Relaxed crystal structures

LiTaO3 (Im-3), relaxed in r2SCAN:
{"group": "Im-3", "cell": {"a": 7.541}, "sites": [["Li", "2a", 0, 0, 0], ["Li", "6b", 0, 0.5, 0.5], ["Ta", "8c", 0.25, 0.25, 0.25], ["O", "24g", 0, 0.2996, 0.1878]]}

LiOsO3 (Im-3), relaxed in r2SCAN:
{"group": "Im-3", "cell": {"a": 7.376}, "sites": [["Li", "2a", 0, 0, 0], ["Li", "6b", 0, 0.5, 0.5], ["Os", "8c", 0.25, 0.25, 0.25], ["O", "24g", 0, 0.3028, 0.1873]]}

LiPt3O4 (Pm-3n), relaxed in r2SCAN:
{"group": "Pm-3n", "cell": {"a": 5.669}, "sites": [["Li", "2a", 0, 0, 0], ["Pt", "6c", 0.25, 0, 0.5], ["O", "8e", 0.25, 0.25, 0.25]]}

LiPt3O4 (P-43n), no spin, relaxed in r2SCAN:
{"group": "P-43n", "cell": {"a": 5.632}, "sites": [["Li", "2a", 0, 0, 0], ["Pt", "6c", 0.25, 0.5, 0], ["O", "8e", 0.2155, 0.2155, 0.2155]]}

Li3U4O12 (P312), relaxed in r2SCAN:
{"group": "P312", "cell": {"a": 5.367, "c": 9.872}, "sites": [["Li", "1e", "2/3", "1/3", 0], ["Li", "2h", "1/3", "2/3", 0.337], ["U", "1c", "1/3", "2/3", 0], ["U", "2g", 0, 0, 0.2481], ["U", "1f", "2/3", "1/3", 0.5], ["O", "6l", 0.3258, 0.9789, 0.1212], ["O", "6l", 0.6823, 0.0143, 0.3718]]}

LiMn3O6 (Immm), relaxed in r2SCAN:
{"group": "Immm", "cell": {"a": 7.188, "b": 7.189, "c": 7.065}, "sites": [["Li", "2a", 0, 0, 0], ["Li", "2b", 0, 0.5, 0.5], ["Mn", "2c", 0.5, 0.5, 0], ["Mn", "2d", 0.5, 0, 0.5], ["Mn", "8k", 0.25, 0.25, 0.25], ["O", "8l", 0, 0.3097, 0.1855], ["O", "8m", 0.183, 0, 0.3054], ["O", "8n", 0.3023, 0.1948, 0]]}

RbLi(O2)2 (I-42d), relaxed in r2SCAN:
{"group": "I-42d", "cell": {"a": 6.624, "c": 7.963}, "sites": [["Rb", "4a", 0, 0, 0], ["Li", "4b", 0, 0, 0.5], ["O", "16e", 0.1112, 0.214, 0.7033]]}

Li3U4O12 (Im-3), relaxed in r2SCAN:
{"group": "Im-3", "cell": {"a": 8.008}, "sites": [["Li", "6b", 0, 0.5, 0.5], ["U", "8c", 0.25, 0.25, 0.25], ["O", "24g", 0, 0.3126, 0.1834]]}

Li3U4O12 (R3), relaxed in r2SCAN:
{"group": "R3", "cell": {"a": 5.437, "c": 29.835}, "sites": [["Li", "3a", 0, 0, 0], ["Li", "3a", 0, 0, 0.2416], ["Li", "3a", 0, 0, 0.4962], ["U", "3a", 0, 0, 0.112], ["U", "3a", 0, 0, 0.362], ["U", "3a", 0, 0, 0.6127], ["U", "3a", 0, 0, 0.8617], ["O", "9b", 0.981, 0.6743, 0.1535], ["O", "9b", 0.9761, 0.6593, 0.6523], ["O", "9b", 0.3488, 0.0611, 0.4033], ["O", "9b", 0.3404, 0.0275, 0.9016]]}
